Relaxed structures from a DFT study of the reaction MoO2Cl2 → MoO2Cl* + Cl* (dissociative adsorption) on bare InP(110)

They can include metastable forms and reference structures, such as a clean host or a free molecule. Learned potentials proposed many of the starting structures, and made any amorphous part.

A slab (Cl2In30MoO2P30), relaxed in r2SCAN+rVV10 with the first 24 atoms held:
65
Lattice="12.4857 0 0 0 11.7716 0 0 0 27.5" pbc="T T F"
P 2.082 1.655 6
P 6.243 1.657 6.001
P 10.404 1.655 6
P 2.081 7.543 6.002
P 6.243 7.545 6.001
P 10.405 7.543 6.002
In 0 0.414 6.651
In 4.163 0.413 6.651
In 8.323 0.413 6.651
In 0 6.3 6.651
In 4.162 6.301 6.651
In 8.323 6.301 6.651
In 2.083 2.927 8.23
In 6.243 2.928 8.231
In 10.403 2.927 8.23
In 2.08 8.813 8.234
In 6.243 8.815 8.232
In 10.406 8.813 8.234
P 0 4.403 8.308
P 4.162 4.407 8.311
P 8.323 4.407 8.311
P 0 10.293 8.313
P 4.161 10.292 8.313
P 8.325 10.292 8.313
P 2.092 7.306 10.314
In 8.314 0.025 10.392
In 4.179 0.061 10.367
In 12.464 0.084 10.352
P 2.087 1.545 10.408
P 10.379 1.544 10.396
P 6.251 1.55 10.412
In 8.325 5.835 10.427
In 12.464 5.858 10.396
P 6.255 7.352 10.378
P 10.394 7.361 10.39
In 4.196 5.83 10.454
In 2.048 8.969 12.214
P 4.181 10.308 12.386
P 12.437 10.339 12.368
P 8.333 4.35 12.533
P 0.019 4.354 12.484
In 6.236 8.802 12.494
In 10.389 8.837 12.497
P 8.308 10.296 12.453
In 10.425 2.839 12.639
In 2.128 2.863 12.646
P 4.172 4.423 12.615
In 6.22 2.868 12.655
In 8.304 6.302 14.117
In 12.255 6.258 14.067
In 8.338 0.358 14.196
In 0.089 0.182 14.31
In 4.135 0.193 14.308
P 2.01 7.481 14.286
In 4.272 6.299 14.366
P 6.225 1.532 14.842
P 10.465 1.519 14.836
P 2.104 1.583 14.836
P 10.346 7.622 14.791
P 6.316 7.658 14.785
O 0.854 10.017 15.604
O 3.585 10.079 15.715
Mo 2.229 9.121 16.146
Cl 3.419 6.967 16.947
Cl 1.821 9.259 18.38

A slab (Cl2In30MoO2P30), relaxed in r2SCAN+rVV10 with the first 24 atoms held:
65
Lattice="12.4857 0 0 0 11.7716 0 0 0 27.5" pbc="T T F"
P 2.082 1.655 6
P 6.243 1.657 6.001
P 10.404 1.655 6
P 2.081 7.543 6.002
P 6.243 7.545 6.001
P 10.405 7.543 6.002
In 0 0.414 6.651
In 4.163 0.413 6.651
In 8.323 0.413 6.651
In 0 6.3 6.651
In 4.162 6.301 6.651
In 8.323 6.301 6.651
In 2.083 2.927 8.23
In 6.243 2.928 8.231
In 10.403 2.927 8.23
In 2.08 8.813 8.234
In 6.243 8.815 8.232
In 10.406 8.813 8.234
P 0 4.403 8.308
P 4.162 4.407 8.311
P 8.323 4.407 8.311
P 0 10.293 8.313
P 4.161 10.292 8.313
P 8.325 10.292 8.313
P 2.089 7.32 10.33
In 8.317 0.02 10.397
In 4.174 0.05 10.373
In 12.466 0.07 10.358
P 2.083 1.538 10.4
P 6.25 1.54 10.406
P 10.384 1.542 10.403
In 8.327 5.843 10.424
In 4.195 5.853 10.421
In 12.463 5.865 10.395
P 6.258 7.367 10.389
P 10.393 7.368 10.389
In 2.056 8.926 12.287
P 4.169 10.313 12.406
P 12.449 10.322 12.371
P 0.015 4.389 12.497
P 4.166 4.404 12.542
P 8.339 4.359 12.527
In 6.227 8.814 12.517
In 10.391 8.836 12.504
P 8.306 10.294 12.468
In 2.098 2.872 12.622
In 6.234 2.873 12.635
In 10.434 2.851 12.644
In 8.307 6.3 14.129
In 12.302 6.294 14.102
In 8.342 0.373 14.198
In 4.279 6.282 14.229
In 0.095 0.174 14.308
In 4.132 0.238 14.299
P 2.05 7.502 14.427
P 10.475 1.521 14.835
P 2.092 1.617 14.815
P 6.23 1.561 14.831
P 6.283 7.621 14.809
P 10.347 7.625 14.798
O 0.829 10.044 15.575
O 3.58 10.216 15.741
Mo 2.236 9.279 16.248
Cl 3.245 7.3 17.23
Cl 1.756 9.8 18.42

A slab (Cl2In30MoO2P30), relaxed in r2SCAN+rVV10 with the first 24 atoms held:
65
Lattice="12.4857 0 0 0 11.7716 0 0 0 27.5" pbc="T T F"
P 2.082 1.655 6
P 6.243 1.657 6.001
P 10.404 1.655 6
P 2.081 7.543 6.002
P 6.243 7.545 6.001
P 10.405 7.543 6.002
In 0 0.414 6.651
In 4.163 0.413 6.651
In 8.323 0.413 6.651
In 0 6.3 6.651
In 4.162 6.301 6.651
In 8.323 6.301 6.651
In 2.083 2.927 8.23
In 6.243 2.928 8.231
In 10.403 2.927 8.23
In 2.08 8.813 8.234
In 6.243 8.815 8.232
In 10.406 8.813 8.234
P 0 4.403 8.308
P 4.162 4.407 8.311
P 8.323 4.407 8.311
P 0 10.293 8.313
P 4.161 10.292 8.313
P 8.325 10.292 8.313
P 2.093 7.308 10.316
In 8.315 0.024 10.392
In 4.179 0.059 10.367
In 12.465 0.082 10.353
P 2.087 1.544 10.407
P 6.251 1.548 10.411
P 10.38 1.543 10.397
In 8.326 5.837 10.426
In 12.465 5.859 10.396
P 6.256 7.354 10.379
P 10.395 7.362 10.39
In 4.197 5.832 10.451
In 2.05 8.965 12.223
P 4.18 10.308 12.388
P 12.439 10.338 12.369
P 0.02 4.358 12.485
P 8.335 4.351 12.531
In 6.237 8.803 12.496
In 10.391 8.836 12.499
P 8.309 10.295 12.455
In 10.427 2.842 12.638
In 2.125 2.864 12.643
P 4.173 4.42 12.607
In 6.223 2.868 12.652
In 8.307 6.301 14.118
In 12.264 6.263 14.071
In 8.339 0.359 14.196
In 0.089 0.185 14.307
In 4.136 0.197 14.307
In 4.275 6.298 14.348
P 2.018 7.484 14.302
P 6.227 1.535 14.841
P 10.466 1.521 14.835
P 2.104 1.587 14.834
P 10.348 7.622 14.793
P 6.315 7.654 14.789
O 0.859 10.012 15.607
O 3.593 10.097 15.717
Mo 2.242 9.137 16.162
Cl 3.41 7.007 16.972
Cl 1.838 9.319 18.395

A slab (Cl2In30MoO2P30), relaxed in r2SCAN+rVV10 with the first 24 atoms held:
65
Lattice="12.4857 0 0 0 11.7716 0 0 0 27.5" pbc="T T F"
P 2.082 1.655 6
P 6.243 1.657 6.001
P 10.404 1.655 6
P 2.081 7.544 6.002
P 6.243 7.545 6.001
P 10.405 7.544 6.002
In 0 0.414 6.65
In 4.163 0.413 6.651
In 8.323 0.413 6.651
In 0 6.3 6.651
In 4.162 6.301 6.651
In 8.323 6.301 6.651
In 2.083 2.927 8.23
In 6.243 2.928 8.231
In 10.403 2.927 8.23
In 2.08 8.813 8.234
In 6.243 8.815 8.232
In 10.406 8.813 8.234
P 0 4.403 8.308
P 4.162 4.407 8.311
P 8.323 4.407 8.311
P 0 10.294 8.313
P 4.161 10.292 8.313
P 8.325 10.292 8.313
P 2.077 1.469 10.372
P 6.253 1.498 10.395
P 10.392 1.495 10.388
In 0 5.918 10.377
In 4.174 5.934 10.364
In 8.32 5.899 10.398
P 2.084 7.415 10.396
P 6.25 7.42 10.399
P 10.4 7.398 10.392
In 8.321 11.748 10.409
In 4.179 11.769 10.398
In 12.463 11.764 10.398
In 2.099 3.036 12.388
P 12.477 4.431 12.431
P 4.188 4.45 12.404
In 10.412 2.937 12.523
In 6.245 2.955 12.525
P 8.332 4.416 12.481
P 8.32 10.236 12.483
P 4.144 10.302 12.502
P 12.479 10.256 12.47
In 10.41 8.74 12.602
In 2.079 8.761 12.608
In 6.213 8.764 12.617
In 12.343 0.349 14.129
In 4.335 0.418 14.142
In 8.339 0.382 14.094
In 8.313 6.284 14.194
In 0.037 6.146 14.31
In 4.105 6.125 14.317
P 2.066 1.568 14.554
P 6.328 1.713 14.801
P 10.367 1.69 14.785
P 2.079 7.531 14.81
P 6.202 7.474 14.821
P 10.424 7.475 14.822
O 0.524 4.387 15.748
Cl 3.816 3.978 15.927
Mo 1.482 3.162 16.49
O 0.434 1.926 16.953
Cl 2.109 3.82 18.581

A slab (Cl2In30MoO2P30), relaxed in r2SCAN+rVV10 with the first 24 atoms held:
65
Lattice="12.4857 0 0 0 11.7716 0 0 0 27.5" pbc="T T F"
P 2.082 1.655 6
P 6.243 1.657 6.001
P 10.404 1.655 6
P 2.081 7.543 6.002
P 6.243 7.545 6.001
P 10.405 7.543 6.002
In 0 0.414 6.651
In 4.163 0.413 6.651
In 8.323 0.413 6.651
In 0 6.3 6.651
In 4.162 6.301 6.651
In 8.323 6.301 6.651
In 2.083 2.927 8.23
In 6.243 2.928 8.231
In 10.403 2.927 8.23
In 2.08 8.813 8.234
In 6.243 8.815 8.232
In 10.406 8.813 8.234
P 0 4.403 8.308
P 4.162 4.407 8.311
P 8.323 4.407 8.311
P 0 10.293 8.313
P 4.161 10.292 8.313
P 8.325 10.292 8.313
P 2.089 7.341 10.349
In 4.171 0.03 10.39
In 8.316 0.003 10.402
In 12.479 0.057 10.363
P 2.088 1.532 10.402
P 6.25 1.524 10.399
P 10.386 1.521 10.391
In 4.196 5.873 10.413
In 8.322 5.859 10.416
In 12.468 5.878 10.387
P 6.256 7.382 10.386
P 10.394 7.372 10.389
In 2.07 8.924 12.332
P 12.451 10.311 12.387
P 0.013 4.349 12.452
P 4.168 4.435 12.498
P 8.337 4.383 12.515
In 10.389 8.827 12.512
P 4.176 10.32 12.466
P 8.294 10.272 12.469
In 2.134 2.888 12.615
In 6.229 2.905 12.592
In 10.408 2.852 12.608
In 6.21 8.772 12.55
In 12.246 6.19 14.094
In 4.157 0.373 14.245
In 8.334 0.377 14.161
In 8.296 6.299 14.154
In 0.06 0.236 14.267
P 2.052 7.374 14.434
In 4.409 5.941 14.534
P 2.074 1.639 14.816
P 6.262 1.626 14.812
P 10.445 1.559 14.811
P 6.269 7.6 14.815
P 10.361 7.601 14.804
O 0.663 10.195 15.624
Mo 1.824 9.013 16.126
Cl 3.855 10.013 16.424
Cl 3.931 4.666 16.471
O 1.28 8.236 17.505

A slab (Cl2In30MoO2P30), relaxed in r2SCAN+rVV10 with the first 24 atoms held:
65
Lattice="12.4857 0 0 0 11.7716 0 0 0 27.5" pbc="T T F"
P 2.082 1.655 6
P 6.243 1.657 6.001
P 10.404 1.655 6
P 2.081 7.543 6.002
P 6.243 7.545 6.001
P 10.405 7.543 6.002
In 0 0.414 6.651
In 4.163 0.413 6.651
In 8.323 0.413 6.651
In 0 6.3 6.651
In 4.162 6.301 6.651
In 8.323 6.301 6.651
In 2.083 2.927 8.23
In 6.243 2.928 8.231
In 10.403 2.927 8.23
In 2.08 8.813 8.234
In 6.243 8.815 8.232
In 10.406 8.813 8.234
P 0 4.403 8.308
P 4.162 4.407 8.311
P 8.323 4.407 8.311
P 0 10.293 8.313
P 4.161 10.292 8.313
P 8.325 10.292 8.313
P 2.082 7.339 10.347
In 4.173 0.049 10.369
In 8.323 0.003 10.402
In 12.481 0.037 10.383
P 2.079 1.532 10.403
P 6.26 1.522 10.395
P 10.397 1.523 10.396
In 4.192 5.87 10.413
In 8.311 5.859 10.415
In 12.463 5.881 10.389
P 6.25 7.379 10.381
P 10.389 7.374 10.394
In 2.108 8.922 12.328
P 4.196 10.323 12.411
P 12.47 10.306 12.442
P 0.021 4.38 12.473
P 4.176 4.411 12.482
P 8.298 4.381 12.513
In 6.215 8.768 12.544
In 10.395 8.829 12.518
P 8.299 10.27 12.469
In 2.135 2.889 12.617
In 6.205 2.857 12.614
In 10.388 2.9 12.587
In 12.262 6.222 14.129
In 8.284 0.376 14.159
In 12.484 0.365 14.2
In 8.285 6.295 14.153
In 4.091 0.242 14.308
P 2.122 7.373 14.429
In 4.413 5.914 14.512
P 2.055 1.641 14.817
P 6.195 1.571 14.83
P 10.38 1.61 14.791
P 6.257 7.595 14.811
P 10.348 7.601 14.811
O 3.428 10.195 15.637
Mo 2.246 9.026 16.119
Cl 3.917 4.627 16.438
Cl 0.213 10.031 16.386
O 2.737 8.247 17.516

A slab (Cl2In30MoO2P30), relaxed in r2SCAN+rVV10 with the first 24 atoms held:
65
Lattice="12.4857 0 0 0 11.7716 0 0 0 27.5" pbc="T T F"
P 2.082 1.655 6
P 6.243 1.657 6.001
P 10.404 1.655 6
P 2.081 7.544 6.002
P 6.243 7.545 6.001
P 10.405 7.544 6.002
In 0 0.414 6.65
In 4.163 0.413 6.651
In 8.323 0.413 6.651
In 0 6.3 6.651
In 4.162 6.301 6.651
In 8.323 6.301 6.651
In 2.083 2.927 8.23
In 6.243 2.928 8.231
In 10.403 2.927 8.23
In 2.08 8.813 8.234
In 6.243 8.815 8.232
In 10.406 8.813 8.234
P 0 4.403 8.308
P 4.162 4.407 8.311
P 8.323 4.407 8.311
P 0 10.294 8.313
P 4.161 10.292 8.313
P 8.325 10.292 8.313
P 2.085 7.316 10.337
In 8.321 0.013 10.399
In 4.177 0.057 10.368
In 12.474 0.065 10.362
P 2.083 1.54 10.406
P 6.258 1.536 10.403
P 10.389 1.538 10.403
In 8.317 5.844 10.425
In 4.203 5.857 10.42
In 12.455 5.863 10.398
P 6.256 7.372 10.381
P 10.388 7.366 10.389
In 2.091 8.963 12.25
P 4.197 10.324 12.41
P 12.452 10.314 12.387
P 0.019 4.377 12.493
P 4.169 4.422 12.508
P 8.319 4.376 12.535
In 6.218 8.771 12.536
In 10.385 8.835 12.501
P 8.294 10.278 12.462
In 2.13 2.882 12.633
In 6.212 2.874 12.627
In 10.408 2.872 12.628
In 12.262 6.268 14.097
In 8.307 0.368 14.173
In 8.295 6.31 14.155
In 0.04 0.243 14.27
In 4.105 0.256 14.302
P 2.093 7.434 14.419
In 4.405 5.976 14.505
P 2.061 1.622 14.822
P 6.212 1.567 14.832
P 10.422 1.551 14.817
P 6.27 7.619 14.814
P 10.348 7.633 14.806
O 0.631 10.144 15.649
O 3.424 10.153 15.651
Mo 2.032 9.194 15.971
Cl 3.763 4.77 16.45
Cl 2.031 8.337 18.036
